Relaxed structures: amorphous Ge15P12Se73

A learned potential made each cell by melting and quenching, and DFT then relaxed it at 0 K.

A cell of the glass, with its volume free (Ge15P12Se73), relaxed in r2SCAN+rVV10:
100
Lattice="14.4016 0 0 0 14.4016 0 0 0 14.4016" pbc="T T T"
Ge 0.063 13.347 0.299
Se 9.07 13.739 0.378
P 3.043 3.816 0.492
Se 13.834 8.229 0.638
Se 6.089 9.541 0.623
Se 8.583 2.874 0.998
Se 4.48 2.215 1.291
Ge 11.595 7.672 1.274
P 3.021 12.587 1.302
Se 9.425 10.299 1.41
Se 7.63 0.812 1.522
Se 12.249 1.286 1.509
Se 11.37 5.296 1.454
Se 1.691 0.041 1.644
Se 4.499 8.035 1.586
Se 13.109 11.857 1.658
Se 2.482 5.395 1.806
Se 13.685 4.959 1.94
Se 7.875 6.914 2.033
Se 2.591 9.25 2.148
P 7.621 9.248 2.263
Ge 12.274 13.716 2.917
Se 4.546 12.498 2.978
Se 4.949 3.111 3.385
Se 11.084 8.433 3.541
Se 9.984 13.45 3.739
Se 10.121 3.135 3.904
Ge 3.343 10.657 3.948
P 2.742 2.817 4.099
Se 7.908 6.187 4.243
Se 7.342 10.071 4.159
Se 13.71 2.182 4.334
Se 13.859 14.219 4.596
P 9.88 5.183 4.773
Se 11.716 6.529 4.76
Se 1.385 11.567 4.921
Se 2.643 0.909 5.318
Se 4.667 9.548 5.603
Se 2.85 4.325 5.792
P 10.492 13.175 5.933
Ge 9.293 2.327 6.049
Se 7.096 1.417 6.1
Se 13.743 2.939 6.515
Se 8.496 12.415 6.73
Se 10.919 0.774 6.901
Se 9.251 4.63 6.891
Se 8.943 8.535 7.027
Ge 1.833 2.433 7.082
Se 5.811 6.652 7.087
Ge 2.335 11.425 7.124
Se 2.909 9.133 7.167
Se 11.965 10.995 7.207
Se 4.364 12.698 7.322
Ge 9.691 10.638 7.805
Ge 6.786 1.509 8.5
Ge 7.076 8.194 8.451
Se 12.633 9.065 8.481
Se 1.188 0.062 8.701
P 4.841 5.394 8.695
Se 4.44 1.94 8.766
Se 1.256 4.93 8.776
Se 0.837 12.038 8.842
Ge 3.518 14.173 8.971
Se 7.64 3.664 9.122
P 10.991 2.897 9.197
Se 2.9 6.499 9.288
Se 5.933 10.151 9.257
Se 12.177 4.835 9.364
Se 7.929 14.144 9.689
Se 7.849 6.869 10.244
Se 9.543 10.747 10.19
Se 12.343 1.549 10.436
P 9.209 2.859 10.55
Ge 11.595 9.626 10.528
Se 5.589 6.367 10.659
Se 1.291 3.639 10.78
Se 4.183 13.113 11.012
Ge 13.348 3.632 11.065
Se 0.927 7.821 11.498
Se 6.002 9.739 11.59
Se 11.693 7.497 11.665
P 8.298 0.52 11.84
Se 9.302 4.452 12.128
Se 12.798 10.885 12.149
Se 6.363 1.751 12.237
Se 3.823 10.046 12.428
Ge 13.484 8.676 12.738
P 2.947 14.031 12.699
Se 1.253 12.407 12.834
Se 4.006 4.464 12.929
Se 2.727 8.028 13.002
Se 7.844 12.916 12.966
Se 12.562 4.254 13.196
Ge 7.459 3.492 13.405
Se 12.81 0.389 13.806
Se 5.944 5.274 13.962
Se 1.151 2.826 14.136
P 0.152 4.926 14.175
Se 10.081 8.752 14.161
Se 4.558 13.311 14.187

A cell of the glass, with its volume free (Ge15P12Se73), relaxed in r2SCAN+rVV10:
100
Lattice="14.5032 0 0 0 14.5032 0 0 0 14.5032" pbc="T T T"
Ge 2.316 0.794 0.054
P 7.912 9.801 0.222
Se 10.108 4.408 0.342
Se 4.821 2.832 0.396
Se 0.573 13.669 0.416
Se 2.733 5.763 0.529
Se 5.775 9.978 0.888
Se 8.03 1.348 1.247
Se 11.388 13.887 1.506
Se 6.584 6.082 1.64
Se 13.886 10.723 1.732
Ge 10.29 11.797 1.702
Se 13.601 3.045 1.83
Ge 4.568 4.834 1.752
Se 11.728 9.882 1.81
Se 8.824 8.792 1.878
Se 6.016 13.752 1.988
Ge 11.426 3.992 2.257
Se 2.685 1.056 2.429
P 1.478 13.674 2.484
Se 2.583 11.756 2.706
Ge 9.709 0.585 2.762
Se 11.314 6.202 3.085
Se 0.324 4.543 3.159
Ge 4.788 12.653 3.522
Se 8.82 11.627 3.554
Se 10.42 2.584 3.9
Se 3.947 4.649 4.06
Se 0.174 13.423 4.231
Se 5.789 10.68 4.449
Se 13.212 0.85 4.531
Se 9.279 13.698 4.627
Se 6.526 1.867 4.759
Se 5.361 6.372 4.777
Ge 12.317 6.001 5.217
Se 14.002 4.314 5.349
Se 4.063 13.939 5.382
P 10.677 8.725 5.487
P 7.268 5.354 5.655
Se 12.858 8.219 5.844
Se 4.083 10.021 5.929
Se 7.623 7.446 6.561
Ge 3.243 12.133 6.637
Se 12.532 0.148 6.665
Se 1.605 1.591 6.707
P 6.981 2.184 6.773
Se 10.711 5.38 6.941
Se 0.904 11.593 6.928
Se 9.169 1.572 6.986
P 9.862 7.452 6.957
Se 8.989 11.467 7.146
Se 2.479 5.041 7.245
Se 6.581 4.265 7.594
Se 6.819 12.048 7.905
Ge 14.182 1.19 8.112
Se 2.995 2.834 8.08
Se 2.025 8.208 8.274
Se 5.853 1.064 8.442
Se 12.029 10.649 8.355
Se 13.68 3.392 8.889
P 3.237 6.408 8.892
Se 3.636 12.872 8.872
P 7.468 13.996 8.876
Se 9.665 2.534 9.042
Se 5.276 6.833 9.1
Ge 1.333 12.439 9.083
Se 9.504 7.972 9.222
P 10.034 11.424 9.183
Se 11.183 13.367 9.617
Se 13.234 7.111 9.876
Ge 11.649 8.846 9.861
Se 0.169 14.308 9.993
Ge 2.485 9.185 10.413
Ge 9.963 0.673 10.558
P 2.192 5.585 10.733
Se 0.724 10.778 10.699
Ge 12.446 3.361 10.935
Se 10.596 4.85 10.855
Se 4.619 10.079 10.996
Se 7.008 13.25 10.974
Se 4.156 4.683 11.498
P 12.113 6.327 11.745
Se 11.919 1.283 11.885
Se 1.944 7.481 11.99
Se 8.146 0.484 12.124
Se 11.308 9.779 12.055
Se 2.702 12.932 12.131
Se 13.573 4.77 12.525
Se 7.973 8.856 12.646
Se 6.129 7.416 12.71
P 3.548 10.882 12.868
Se 4.107 0.055 13.135
Se 13.124 8.761 13.198
Se 1.291 2.537 13.331
Ge 3.194 3.951 13.562
Se 7.006 5.593 13.877
Se 14.449 10.526 13.869
Se 8.882 11.744 14.214
Se 5.099 11.92 14.249
Se 9.752 2.154 14.313

A cell of the glass, with its volume free (Ge15P12Se73), relaxed in r2SCAN+rVV10:
100
Lattice="14.4325 0 0 0 14.4325 0 0 0 14.4325" pbc="T T T"
Se 12.469 0.153 0.01
Se 1.728 2.14 0.335
Se 9.43 2.629 0.459
Se 1.753 5.194 0.743
Se 12.19 10.996 0.674
Se 5.702 3.903 0.862
P 13.605 12.863 0.975
Se 7.114 9.143 1.155
Se 12.089 5.026 1.304
Se 1.608 7.471 1.455
Ge 3.768 12.509 1.52
Se 5.703 0.888 1.572
P 11.602 7.25 1.652
Se 3.457 10.17 1.811
Se 6.055 12.958 1.753
P 7.419 4.85 2.22
Se 13.489 2.203 2.643
Se 8.571 3.07 2.845
Ge 11.734 11.25 2.958
Se 12.974 13.248 3.169
Se 2.551 13.723 3.163
Se 4.644 6.549 3.327
Se 10.035 6.906 3.314
Ge 4.208 1.015 3.418
Se 2.982 3.039 3.364
Se 9.384 11.579 3.402
Ge 3.862 9.963 4.134
Se 6.199 5.012 4.151
Se 14.43 5.379 4.209
P 13.551 3.384 4.393
Se 5.56 8.39 4.56
Se 12.59 9.739 4.557
Se 1.606 9.311 4.786
Ge 10.969 8.115 5.119
Se 11.521 3.915 5.322
Se 4.53 11.922 5.31
Se 5.384 1.029 5.498
Ge 2.292 3.017 5.623
P 9.412 11.173 5.611
P 10.827 1.872 5.952
Se 0.122 2.178 6.082
Se 8.94 9.065 6.138
Se 8.671 2.416 6.323
Se 2.258 5.324 6.302
Se 12.574 13.167 6.275
Se 7.669 12.394 6.358
P 6.035 10.811 6.649
P 1.681 10.135 6.849
Se 3.579 1.475 6.94
Se 1.895 12.384 6.946
Se 13.828 6.137 7.068
Se 11.654 7.208 7.203
Se 10.666 12.318 7.308
Se 4.136 5.355 7.777
Se 3.314 8.958 7.757
Se 14.149 9.745 7.844
Ge 14.087 12.155 7.786
Se 11.655 1.647 8.107
Ge 8.792 3.807 8.273
Se 8.811 6.203 8.334
Se 5.792 11.606 8.794
Se 11.015 3.655 9.093
Se 6.72 6.773 9.288
Se 1.462 2.93 9.391
Se 6.895 2.94 9.359
Se 13.798 5.91 9.494
Ge 2.863 4.917 9.733
Ge 4.004 10.285 9.665
Se 13.852 13.34 9.8
Se 11.45 13.382 9.924
Se 8.417 13.722 10.175
Se 1.392 6.748 10.277
Se 9.48 10.169 10.632
Ge 6.445 4.854 10.692
Se 2.429 11.712 10.726
Se 4.432 8.385 11.019
Se 11.535 11.179 10.994
Se 2.198 1.673 11.208
Se 4.281 4.744 11.655
Ge 8.269 11.916 11.752
P 6.368 9.099 12.098
Ge 8.733 0.506 12.254
Se 6.019 11.349 12.346
Se 10.338 2.112 12.366
Se 13.807 3.795 12.388
Se 7.991 5.112 12.43
Se 13.884 0.205 12.587
Se 6.517 1.336 12.662
P 0.721 2.077 12.935
P 2.89 10.999 12.875
Se 13.677 7.429 13.323
Se 0.867 10.241 13.619
Se 9.206 12.995 13.612
P 1.448 8.016 13.651
Ge 7.402 3.223 13.779
Se 2.849 13.093 13.807
Se 5.629 8.142 14.028
Ge 13.975 5.271 14.29
Se 10.117 7.198 14.357
Se 9.118 9.347 14.429

A cell of the glass, with its volume free (Ge15P12Se73), relaxed in r2SCAN+rVV10:
100
Lattice="14.2727 0 0 0 14.2727 0 0 0 14.2727" pbc="T T T"
Ge 7.1 2.418 0.164
Se 6.604 4.781 0.224
Ge 0.049 13.47 0.243
Ge 6.478 9.719 0.336
Ge 9.967 10.442 0.258
Se 5.269 0.914 0.355
Se 11.512 6.251 0.379
Se 1.153 7.371 0.444
Se 4.747 8.102 0.445
Se 8.931 12.602 0.354
Se 1.855 0.625 0.808
Se 2.769 11.089 1.116
Se 8.899 1.63 1.479
Se 10.179 3.628 1.737
Se 2.178 3.895 1.931
Se 14.077 3.982 1.963
Se 11.302 9.897 2.141
Se 6.729 10.978 2.344
Se 0.909 8.374 2.514
Se 13.995 12.568 2.471
Ge 4.406 11.178 2.844
P 7.338 6.816 3.111
Se 7.214 4.476 3.174
Se 9.63 6.717 3.228
Se 6.093 0.183 3.288
Se 13.413 0.425 3.276
Se 13.267 7.491 3.593
Se 9.763 9.069 3.681
Ge 13.976 5.262 3.958
Se 4.114 13.256 3.98
Se 5.041 3.839 4.064
Se 1.122 1.155 4.32
Se 3.79 9.381 4.297
Se 9.484 12.172 4.688
Se 1.89 5.181 4.884
Se 5.84 1.855 4.961
Se 12.332 3.973 5.053
Se 6.746 6.885 5.343
Se 9.329 2.26 5.693
Se 12.856 12.561 5.879
Se 7.169 9.087 5.952
Se 4.96 10.019 6.182
Se 12.693 10.298 6.382
Se 10.933 0.779 6.548
P 0.337 1.128 6.452
Se 2.147 12.012 6.547
P 9.57 13.214 6.508
P 0.53 13.235 7.01
Ge 1.203 5.72 7.094
Se 7.585 14.212 7.131
P 2.196 2.197 7.207
Ge 11.952 5.018 7.177
Se 9.719 5.859 7.258
Se 2.855 7.397 7.386
P 10.573 10.058 7.375
Se 13.418 6.85 7.493
Ge 8.894 3.659 7.62
Se 5.354 5.25 7.755
Se 6.753 12.192 8.032
Se 6.593 3.307 8.228
P 10.408 12.122 8.293
Se 1.226 3.794 8.539
Se 3.261 0.892 8.715
Se 12.261 3.218 8.754
Se 11.129 8.822 9.122
Se 13.972 13.507 9.161
P 8.484 11.781 9.43
Se 10.045 2.952 9.546
Se 13.678 9.662 9.622
Ge 2.678 8.171 9.651
Ge 5.579 6.235 9.92
Se 1.888 10.297 9.99
Ge 1.575 0.175 10.272
Se 4.967 8.449 10.261
Se 8.153 9.996 10.437
Se 8.249 13.675 10.71
Se 7.727 5.998 11.001
Se 1.56 6.6 11.034
Se 12.075 6.451 11.087
Se 10.38 0.105 11.316
Se 4.595 4.515 11.294
Ge 13.877 7.983 11.265
Se 0.693 2.03 11.495
Se 2.532 13.032 11.962
Se 7.76 2.544 12.106
P 6.636 4.476 12.215
Se 4.523 1.365 12.378
Se 0.548 11.995 12.662
Se 11.871 3.483 12.803
Se 11.542 10.915 12.794
Se 5.401 10.989 12.928
P 12.938 5.504 12.969
Ge 2.338 1.982 13.203
Ge 10.825 13.13 13.28
Se 13.85 8.774 13.555
P 3.566 9.784 13.658
P 10.163 4.547 13.912
Se 2.578 4.252 13.955
Se 8.504 8.641 14.061
Se 12.332 0.459 14.163

A cell of the glass, with its volume free (Ge15P12Se73), relaxed in r2SCAN+rVV10:
100
Lattice="14.3237 0 0 0 14.3237 0 0 0 14.3237" pbc="T T T"
Se 8.887 9.586 0.069
Ge 0.052 3.085 0.376
Se 1.803 8.297 0.367
Se 5.799 11.061 0.417
Se 3.739 12.316 0.383
Se 12.23 11.522 0.596
Ge 9.693 11.766 1.09
Se 1.782 6.406 1.744
Se 12.609 8.257 1.685
Ge 13.738 6.153 1.815
Se 6.338 2.512 1.851
P 8.785 8.664 2.101
Se 9.964 6.624 2.227
P 3.03 11.178 2.214
Se 6.623 8.136 2.255
Se 1.127 12.398 2.445
Se 8.264 4.991 2.455
P 5.977 0.363 2.616
Se 0.572 3.139 2.729
Se 7.915 13.812 3.395
Se 4.523 5.781 3.53
Se 13.355 4.663 3.644
Se 9.467 9.955 3.641
Se 11.804 0.825 3.687
Se 10.199 2.52 3.676
Ge 6.818 6.314 3.815
Se 4.492 11.939 3.854
Ge 12.908 8.96 3.965
Se 12.421 11.254 4.34
Se 0.897 8.958 4.509
Ge 0.5 11.301 4.499
Se 5.044 1.085 4.561
P 4.268 9.926 4.813
Ge 8.549 1.266 4.876
Se 6.651 2.72 5.188
Se 3.723 4.469 5.308
Se 11.743 7.447 5.41
Se 6.406 9.791 5.526
Se 12.856 1.837 5.597
Se 7.73 6.57 5.986
Se 2.147 5.943 6.343
Se 1.84 12.193 6.305
Se 8.538 12.417 6.521
Se 14.065 0.136 6.593
P 5.917 7.86 6.659
Se 3.063 10.291 6.806
Se 9.298 0.368 6.946
Se 2.488 2.303 7.267
Se 11.82 8.769 7.338
Se 10.138 3.355 7.83
Se 13.329 4.327 7.76
Se 12.511 13.106 7.773
P 13.838 8.129 8.226
Se 9.649 11.279 8.243
Se 5.819 0.713 8.279
Se 6.519 9.058 8.51
Se 5.635 12.7 8.525
Ge 1.141 3.74 8.64
Se 2.409 5.802 8.674
P 12.005 2.829 8.963
Se 9.754 5.679 9.033
Ge 3.657 1.306 9.096
Se 0.204 10.174 9.072
Se 6.079 5.405 9.695
Se 12.92 13.412 10.025
Se 2.559 13.696 9.961
Se 13.145 7.022 10.156
Ge 6.907 7.535 10.298
Ge 8.19 4.609 10.439
Se 9.062 11.975 10.398
P 4.397 12.445 10.4
Se 0.646 2.327 10.534
Se 9.238 7.555 10.726
Se 10.959 0.232 10.763
Se 4.352 2.804 10.843
Se 8.123 2.216 10.91
Se 11.724 3.941 11.02
Se 2.835 9.016 11.242
P 0.653 9.634 11.214
Se 7.182 10.64 11.151
Se 11.712 9.91 11.537
Se 1.382 5.544 11.7
Ge 2.304 3.353 11.87
P 13.299 8.34 11.958
Se 5.328 13.824 11.983
Ge 11.691 1.945 12.277
Se 6.001 8.185 12.45
Se 0.528 11.404 12.538
Se 8.582 5.206 12.736
P 12.47 11.763 12.746
Ge 2.707 7.159 12.816
Ge 6.807 12.205 12.921
P 8.338 2.954 13.02
Se 4.85 6.269 13.217
Se 8.844 13.189 13.396
Se 13.449 1.114 13.667
Se 6.358 2.182 13.847
Se 10.109 2.139 14.111
Se 2.384 2.818 14.155
Se 13.019 4.957 14.192

A cell of the glass, with its volume free (Ge15P12Se73), relaxed in r2SCAN+rVV10:
100
Lattice="14.3223 0 0 0 14.3223 0 0 0 14.3223" pbc="T T T"
P 3.468 12.819 0.017
Se 5.354 11.55 0.154
Ge 0.1 11.681 0.311
Se 7.324 7.799 0.472
Ge 6.486 13.643 0.466
Se 4.724 0.923 0.607
Se 13.081 3.147 0.676
Ge 2.761 7.176 0.985
Se 6.366 2.656 1.129
Se 8.399 9.821 1.195
Se 12.633 13.078 1.205
Se 0.74 6.066 1.524
Se 4.737 5.987 1.638
Se 1.935 12.428 1.651
P 5.524 8.101 1.842
Ge 14.013 8.196 1.759
Se 2.937 9.207 2.264
Se 8.064 13.527 2.263
Se 8.556 5.496 2.352
Se 11.746 7.875 2.472
Ge 12.866 2.035 2.858
Se 2.083 2.815 2.979
Se 10.966 0.841 3.065
Se 9.35 3.374 3.273
Se 0.643 1.003 3.498
Se 0.829 9.308 3.488
Se 5.15 12.233 3.658
Se 12.901 4.234 3.862
Se 6.353 8.374 3.931
Se 13.564 12.556 4.231
P 6.954 13.523 4.235
Se 5.873 1.231 4.338
Ge 7.558 6.371 4.284
P 12.355 8.964 4.335
Ge 0.808 3.951 4.612
Se 10.572 10.368 4.645
Ge 7.605 2.842 4.837
Se 6.104 4.675 5.106
P 10.739 6.015 5.468
P 12.008 11.891 5.506
Se 1.745 5.784 5.878
Ge 4.425 11.894 5.899
Se 3.44 9.739 5.971
Se 8.876 7.135 6.114
Se 12.365 7.512 6.072
Se 10.417 13.354 6.218
P 10.911 2.67 6.44
Se 2.792 13.521 6.435
Se 0.739 2.499 6.526
Se 8.687 2.137 6.861
Se 4.523 2.557 7.041
P 6.392 11.837 7.217
Se 11.229 4.778 7.332
Se 12.808 10.843 7.371
P 1.557 4.314 7.57
Ge 4.105 0.382 7.981
Se 0.613 7.906 8.194
P 3.71 9.642 8.225
Se 13.57 12.835 8.339
Se 6.278 13.793 8.33
Ge 11.415 13.876 8.32
Se 11.673 1.917 8.492
Se 9.361 9.934 8.512
Se 5.942 10.049 8.536
Se 3.493 3.905 8.644
Se 3.606 7.376 8.61
Se 5.901 6.806 9.101
Se 0.381 5.281 9.247
Se 2.377 10.858 9.33
Se 0.981 0.928 9.583
Se 9.545 7.892 9.684
Se 8.772 4.353 9.75
Se 7.194 2.473 9.915
Se 9.821 13.587 10.071
Se 3.172 0.405 10.168
Se 0.481 8.653 10.402
Ge 9.785 11.247 10.455
Ge 0.569 3.117 10.561
Se 11.961 10.628 11.146
Ge 11.321 8.355 11.289
Se 13.309 7.051 11.408
Se 6.096 7.366 11.374
Se 12.679 2.622 11.553
Se 5.914 3.039 11.738
Se 8.706 5.137 11.912
Se 8.211 10.703 12.155
Se 4.397 6.001 12.28
Se 0.593 12.451 12.405
Se 2.808 11.654 12.52
Se 1.852 3.401 12.592
Se 2.764 7.558 12.931
Se 7.917 14.277 13.014
Se 1.339 1.208 13.25
Se 9.573 3.379 13.262
P 13.408 1.646 13.424
Ge 7.459 2.281 13.405
Se 10.33 8.009 13.448
Se 12.12 14.114 13.432
P 9.789 10.21 13.771
Se 14.167 9.379 14.028
